Relaxed structures: F-43m ZnSe(110) on Fd-3m Ge(110)

1 cell of ZnSe(110) on 1 of Ge(110), with [1-10] along [1-10]; the film is strained by +0.2% and +0.2% in the plane and −0.1% along its normal. The learned potential PET-MAD placed the film on the substrate, for up to three pairs of terminations. DFT then relaxed up to 6 Å on each side of the interface, with the rest of the substrate held and the rest of the film rigid, and the same atoms of each slab alone.

The strained slab of F-43m ZnSe(110) alone (10 Se and 10 Zn atoms), relaxed in r2SCAN+rVV10:
20
Lattice="4.0008 0 0 0 5.658 0 0 0 32" pbc="T T F"
Se 1.994 5.202 6.883
Zn 3.993 0.666 7.511
Se 3.996 2.499 9.046
Zn 1.998 3.92 8.95
Zn 3.998 1.069 11.043
Se 1.996 5.309 11.001
Se 3.996 2.501 13.01
Zn 1.996 3.911 13.01
Zn 3.996 1.082 15.004
Se 1.995 5.33 15.004
Se 3.996 2.501 16.998
Zn 1.996 3.911 16.998
Zn 3.996 1.082 18.992
Se 1.995 5.33 18.992
Se 3.997 2.482 21.001
Zn 1.998 3.902 20.958
Se 1.996 5.331 22.956
Zn 3.998 1.093 23.051
Zn 1.993 3.498 24.489
Se 3.995 2.375 25.117
